Relaxed structures from a DFT study of C (P63/mmc); graphitic structure, in tension along [2-1-10]

They can include metastable forms, forms that only their symmetry keeps from distorting, and reference structures, such as a clean host or a free molecule. Many lattices were held, and may come from another functional.

The crystal (C), relaxed in r2SCAN+rVV10 with its tensile strain held at 1% and its other strains free:
{"group": "Cmcm", "cell": {"a": 2.48, "b": 4.246, "c": 6.682}, "sites": [["C", "4c", 0, 0.0012, 0.25], ["C", "4c", 0, 0.3351, 0.25]]}

The crystal (C), relaxed in r2SCAN+rVV10 with its tensile strain held at 2.5% and its other strains free:
{"group": "Cmcm", "cell": {"a": 2.516, "b": 4.234, "c": 6.691}, "sites": [["C", "4c", 0, 0.0006, 0.75], ["C", "4c", 0, 0.3353, 0.75]]}

The crystal (C), relaxed in r2SCAN+rVV10 with its tensile strain held at 5% and its other strains free:
{"group": "Cmcm", "cell": {"a": 2.578, "b": 4.218, "c": 6.682}, "sites": [["C", "4c", 0, 0.0055, 0.25], ["C", "4c", 0, 0.3412, 0.25]]}

The crystal (C), relaxed in r2SCAN+rVV10 with its tensile strain held at 7.5% and its other strains free:
{"group": "Cmcm", "cell": {"a": 2.639, "b": 4.205, "c": 6.663}, "sites": [["C", "4c", 0, 0.0184, 0.75], ["C", "4c", 0, 0.3542, 0.75]]}

The crystal (C), relaxed in r2SCAN+rVV10 with its tensile strain held at 10% and its other strains free:
{"group": "Cmcm", "cell": {"a": 2.701, "b": 4.19, "c": 6.705}, "sites": [["C", "4c", 0, 0.0262, 0.25], ["C", "4c", 0, 0.3623, 0.25]]}

The crystal (C), relaxed in r2SCAN+rVV10 with its tensile strain held at 12.5% and its other strains free, with forces of up to 0.11 eV/Å left:
{"group": "Cmcm", "cell": {"a": 2.762, "b": 4.18, "c": 6.731}, "sites": [["C", "4c", 0, 0.0269, 0.25], ["C", "4c", 0, 0.3629, 0.25]]}

The crystal (C), relaxed in r2SCAN+rVV10 with its tensile strain held at 15% and its other strains free:
{"group": "Cmcm", "cell": {"a": 2.823, "b": 4.171, "c": 6.66}, "sites": [["C", "4c", 0, 0.0487, 0.75], ["C", "4c", 0, 0.3835, 0.75]]}

The crystal (C), relaxed in r2SCAN+rVV10 with its tensile strain held at 17.5% and its other strains free:
{"group": "Cmcm", "cell": {"a": 2.885, "b": 4.164, "c": 6.64}, "sites": [["C", "4c", 0, 0.0827, 0.75], ["C", "4c", 0, 0.4158, 0.75]]}

The crystal (C), relaxed in r2SCAN+rVV10 with its tensile strain held at 20% and its other strains free:
{"group": "Cmcm", "cell": {"a": 2.946, "b": 4.159, "c": 6.624}, "sites": [["C", "4c", 0, 0.0885, 0.75], ["C", "4c", 0, 0.4201, 0.75]]}

The crystal (C), relaxed in r2SCAN+rVV10 with its tensile strain held at 18.75% and its other strains free:
{"group": "Cmcm", "cell": {"a": 2.915, "b": 4.162, "c": 6.62}, "sites": [["C", "4c", 0, 0.0992, 0.75], ["C", "4c", 0, 0.4316, 0.75]]}

The crystal (C), relaxed in r2SCAN+rVV10 with its tensile strain held at 19.38% and its other strains free:
{"group": "Cmcm", "cell": {"a": 2.931, "b": 4.16, "c": 6.602}, "sites": [["C", "4c", 0, 0.0995, 0.25], ["C", "4c", 0, 0.4316, 0.25]]}

The crystal (C), relaxed in r2SCAN+rVV10 with its tensile strain held at 22.5% and its other strains free:
{"group": "Cmcm", "cell": {"a": 3.007, "b": 4.155, "c": 6.607}, "sites": [["C", "4c", 0, 0.0691, 0.75], ["C", "4c", 0, 0.3991, 0.75]]}

The crystal (C), relaxed in r2SCAN+rVV10 with its tensile strain held at 25% and its other strains free:
{"group": "Cmcm", "cell": {"a": 3.069, "b": 4.151, "c": 6.562}, "sites": [["C", "4c", 0, 0.0727, 0.75], ["C", "4c", 0, 0.4009, 0.75]]}

The crystal (C), relaxed in r2SCAN+rVV10 with its tensile strain held at 27.5% and its other strains free:
{"group": "Cmcm", "cell": {"a": 3.13, "b": 4.148, "c": 6.506}, "sites": [["C", "4c", 0, 0.0895, 0.75], ["C", "4c", 0, 0.416, 0.75]]}

The crystal (C), relaxed in r2SCAN+rVV10 with its tensile strain held at 30% and its other strains free:
{"group": "Cmcm", "cell": {"a": 3.192, "b": 4.147, "c": 6.426}, "sites": [["C", "4c", 0, 0.091, 0.75], ["C", "4c", 0, 0.4166, 0.75]]}

The crystal (C), relaxed in r2SCAN+rVV10 with its tensile strain held at 32.5% and its other strains free, with forces of up to 0.11 eV/Å left:
{"group": "Cmcm", "cell": {"a": 3.253, "b": 4.141, "c": 6.408}, "sites": [["C", "4c", 0, 0.0901, 0.75], ["C", "4c", 0, 0.4149, 0.75]]}

The crystal (C), relaxed in r2SCAN+rVV10 with its tensile strain held at 35% and its other strains free:
{"group": "Cmcm", "cell": {"a": 3.314, "b": 4.139, "c": 6.385}, "sites": [["C", "4c", 0, 0.0881, 0.75], ["C", "4c", 0, 0.4127, 0.75]]}

The crystal (C), relaxed in r2SCAN+rVV10 with its tensile strain held at 37.5% and its other strains free:
{"group": "Cmcm", "cell": {"a": 3.376, "b": 4.133, "c": 6.347}, "sites": [["C", "4c", 0, 0.0861, 0.75], ["C", "4c", 0, 0.4107, 0.75]]}

The crystal (C), relaxed in rev-vdW-DF2 with its tensile strain held at 1% and its other strains free:
{"group": "Cmcm", "cell": {"a": 2.49, "b": 4.262, "c": 6.653}, "sites": [["C", "4c", 0, 0.0016, 0.75], ["C", "4c", 0, 0.3355, 0.75]]}

The crystal (C), relaxed in rev-vdW-DF2 with its tensile strain held at 2.5% and its other strains free:
{"group": "Cmcm", "cell": {"a": 2.527, "b": 4.252, "c": 6.679}, "sites": [["C", "4c", 0, 0.0033, 0.75], ["C", "4c", 0, 0.338, 0.75]]}

The crystal (C), relaxed in rev-vdW-DF2 with its tensile strain held at 5% and its other strains free:
{"group": "Cmcm", "cell": {"a": 2.589, "b": 4.235, "c": 6.688}, "sites": [["C", "4c", 0, 0.011, 0.75], ["C", "4c", 0, 0.3466, 0.75]]}

The crystal (C), relaxed in rev-vdW-DF2 with its tensile strain held at 7.5% and its other strains free:
{"group": "Cmcm", "cell": {"a": 2.65, "b": 4.221, "c": 6.729}, "sites": [["C", "4c", 0, 0.0215, 0.75], ["C", "4c", 0, 0.3573, 0.75]]}

The crystal (C), relaxed in rev-vdW-DF2 with its tensile strain held at 10% and its other strains free:
{"group": "Cmcm", "cell": {"a": 2.712, "b": 4.207, "c": 6.668}, "sites": [["C", "4c", 0, 0.0312, 0.75], ["C", "4c", 0, 0.3672, 0.75]]}

The crystal (C), relaxed in rev-vdW-DF2 with its tensile strain held at 12.5% and its other strains free:
{"group": "Cmcm", "cell": {"a": 2.774, "b": 4.196, "c": 6.693}, "sites": [["C", "4c", 0, 0.0373, 0.75], ["C", "4c", 0, 0.373, 0.75]]}

The crystal (C), relaxed in rev-vdW-DF2 with its tensile strain held at 15% and its other strains free:
{"group": "Cmcm", "cell": {"a": 2.835, "b": 4.185, "c": 6.641}, "sites": [["C", "4c", 0, 0.0521, 0.25], ["C", "4c", 0, 0.3872, 0.25]]}

The crystal (C), relaxed in rev-vdW-DF2 with its tensile strain held at 17.5% and its other strains free:
{"group": "Cmcm", "cell": {"a": 2.897, "b": 4.176, "c": 6.628}, "sites": [["C", "4c", 0, 0.0873, 0.75], ["C", "4c", 0, 0.4211, 0.75]]}

The crystal (C), relaxed in rev-vdW-DF2 with its tensile strain held at 20% and its other strains free:
{"group": "Cmcm", "cell": {"a": 2.958, "b": 4.172, "c": 6.528}, "sites": [["C", "4c", 0, 0.1015, 0.75], ["C", "4c", 0, 0.4337, 0.75]]}

The crystal (C), relaxed in rev-vdW-DF2 with its tensile strain held at 18.75% and its other strains free:
{"group": "Cmcm", "cell": {"a": 2.928, "b": 4.174, "c": 6.546}, "sites": [["C", "4c", 0, 0.0999, 0.75], ["C", "4c", 0, 0.4329, 0.75]]}

The crystal (C), relaxed in rev-vdW-DF2 with its tensile strain held at 22.5% and its other strains free:
{"group": "Cmcm", "cell": {"a": 3.02, "b": 4.166, "c": 6.469}, "sites": [["C", "4c", 0, 0.0872, 0.75], ["C", "4c", 0, 0.4177, 0.75]]}

The crystal (C), relaxed in rev-vdW-DF2 with its tensile strain held at 25% and its other strains free:
{"group": "Cmcm", "cell": {"a": 3.082, "b": 4.161, "c": 6.463}, "sites": [["C", "4c", 0, 0.0826, 0.75], ["C", "4c", 0, 0.4116, 0.75]]}

The crystal (C), relaxed in rev-vdW-DF2 with its tensile strain held at 27.5% and its other strains free:
{"group": "Cmcm", "cell": {"a": 3.143, "b": 4.159, "c": 6.445}, "sites": [["C", "4c", 0, 0.0905, 0.25], ["C", "4c", 0, 0.4179, 0.25]]}

The crystal (C), relaxed in rev-vdW-DF2 with its tensile strain held at 32.5% and its other strains free:
{"group": "Cmcm", "cell": {"a": 3.267, "b": 4.152, "c": 6.358}, "sites": [["C", "4c", 0, 0.0845, 0.75], ["C", "4c", 0, 0.4104, 0.75]]}

The crystal (C), relaxed in rev-vdW-DF2 with its tensile strain held at 35% and its other strains free:
{"group": "Cmcm", "cell": {"a": 3.328, "b": 4.146, "c": 6.299}, "sites": [["C", "4c", 0, 0.0817, 0.75], ["C", "4c", 0, 0.4075, 0.75]]}

The crystal (C), relaxed in rev-vdW-DF2 with its tensile strain held at 37.5% and its other strains free:
{"group": "Cmcm", "cell": {"a": 3.39, "b": 4.139, "c": 6.25}, "sites": [["C", "4c", 0, 0.0824, 0.75], ["C", "4c", 0, 0.4083, 0.75]]}

The crystal (C), relaxed in rev-vdW-DF2 with its tensile strain held at 30% and its other strains free:
{"group": "Cmcm", "cell": {"a": 3.205, "b": 4.152, "c": 6.385}, "sites": [["C", "4c", 0, 0.0862, 0.75], ["C", "4c", 0, 0.4132, 0.75]]}

The crystal (C), relaxed in optB88-vdW with its tensile strain held at 1% and its other strains free:
{"group": "Cmcm", "cell": {"a": 2.49, "b": 4.264, "c": 6.721}, "sites": [["C", "4c", 0, 0.0013, 0.75], ["C", "4c", 0, 0.3351, 0.75]]}

The crystal (C), relaxed in optB88-vdW with its tensile strain held at 2.5% and its other strains free:
{"group": "Cmcm", "cell": {"a": 2.527, "b": 4.252, "c": 6.723}, "sites": [["C", "4c", 0, 0.0036, 0.75], ["C", "4c", 0, 0.3382, 0.75]]}

The crystal (C), relaxed in optB88-vdW with its tensile strain held at 5% and its other strains free:
{"group": "Cmcm", "cell": {"a": 2.589, "b": 4.237, "c": 6.728}, "sites": [["C", "4c", 0, 0.011, 0.25], ["C", "4c", 0, 0.3465, 0.25]]}

The crystal (C), relaxed in optB88-vdW with its tensile strain held at 7.5% and its other strains free:
{"group": "Cmcm", "cell": {"a": 2.651, "b": 4.222, "c": 6.736}, "sites": [["C", "4c", 0, 0.0212, 0.75], ["C", "4c", 0, 0.3569, 0.75]]}

The crystal (C), relaxed in optB88-vdW with its tensile strain held at 10% and its other strains free:
{"group": "Cmcm", "cell": {"a": 2.712, "b": 4.209, "c": 6.735}, "sites": [["C", "4c", 0, 0.0305, 0.75], ["C", "4c", 0, 0.3661, 0.75]]}

The crystal (C), relaxed in optB88-vdW with its tensile strain held at 12.5% and its other strains free:
{"group": "Cmcm", "cell": {"a": 2.774, "b": 4.199, "c": 6.728}, "sites": [["C", "4c", 0, 0.0372, 0.25], ["C", "4c", 0, 0.3724, 0.25]]}

The crystal (C), relaxed in optB88-vdW with its tensile strain held at 15% and its other strains free:
{"group": "Cmcm", "cell": {"a": 2.836, "b": 4.189, "c": 6.717}, "sites": [["C", "4c", 0, 0.0534, 0.75], ["C", "4c", 0, 0.3877, 0.75]]}

The crystal (C), relaxed in optB88-vdW with its tensile strain held at 17.5% and its other strains free:
{"group": "Cmcm", "cell": {"a": 2.897, "b": 4.18, "c": 6.679}, "sites": [["C", "4c", 0, 0.0873, 0.25], ["C", "4c", 0, 0.4204, 0.25]]}

The crystal (C), relaxed in optB88-vdW with its tensile strain held at 20% and its other strains free:
{"group": "Cmcm", "cell": {"a": 2.959, "b": 4.175, "c": 6.591}, "sites": [["C", "4c", 0, 0.101, 0.25], ["C", "4c", 0, 0.4324, 0.25]]}

The crystal (C), relaxed in optB88-vdW with its tensile strain held at 18.75% and its other strains free:
{"group": "Cmcm", "cell": {"a": 2.928, "b": 4.177, "c": 6.616}, "sites": [["C", "4c", 0, 0.0998, 0.25], ["C", "4c", 0, 0.432, 0.25]]}

The crystal (C), relaxed in optB88-vdW with its tensile strain held at 22.5% and its other strains free:
{"group": "Cmcm", "cell": {"a": 3.021, "b": 4.169, "c": 6.541}, "sites": [["C", "4c", 0, 0.0842, 0.25], ["C", "4c", 0, 0.4139, 0.25]]}

The crystal (C), relaxed in optB88-vdW with its tensile strain held at 25% and its other strains free:
{"group": "Cmcm", "cell": {"a": 3.082, "b": 4.166, "c": 6.55}, "sites": [["C", "4c", 0, 0.0881, 0.25], ["C", "4c", 0, 0.4161, 0.25]]}

The crystal (C), relaxed in optB88-vdW with its tensile strain held at 30% and its other strains free:
{"group": "Cmcm", "cell": {"a": 3.205, "b": 4.164, "c": 6.505}, "sites": [["C", "4c", 0, 0.0946, 0.25], ["C", "4c", 0, 0.4194, 0.25]]}

The crystal (C), relaxed in optB88-vdW with its tensile strain held at 32.5% and its other strains free, with forces of up to 0.13 eV/Å left:
{"group": "Cmcm", "cell": {"a": 3.267, "b": 4.162, "c": 6.441}, "sites": [["C", "4c", 0, 0.0811, 0.75], ["C", "4c", 0, 0.4051, 0.75]]}

The crystal (C), relaxed in optB88-vdW with its tensile strain held at 35% and its other strains free:
{"group": "Cmcm", "cell": {"a": 3.329, "b": 4.161, "c": 6.445}, "sites": [["C", "4c", 0, 0.0986, 0.25], ["C", "4c", 0, 0.4223, 0.25]]}

The crystal (C), relaxed in optB88-vdW with its tensile strain held at 27.5% and its other strains free:
{"group": "Cmcm", "cell": {"a": 3.144, "b": 4.165, "c": 6.507}, "sites": [["C", "4c", 0, 0.0864, 0.25], ["C", "4c", 0, 0.4129, 0.25]]}
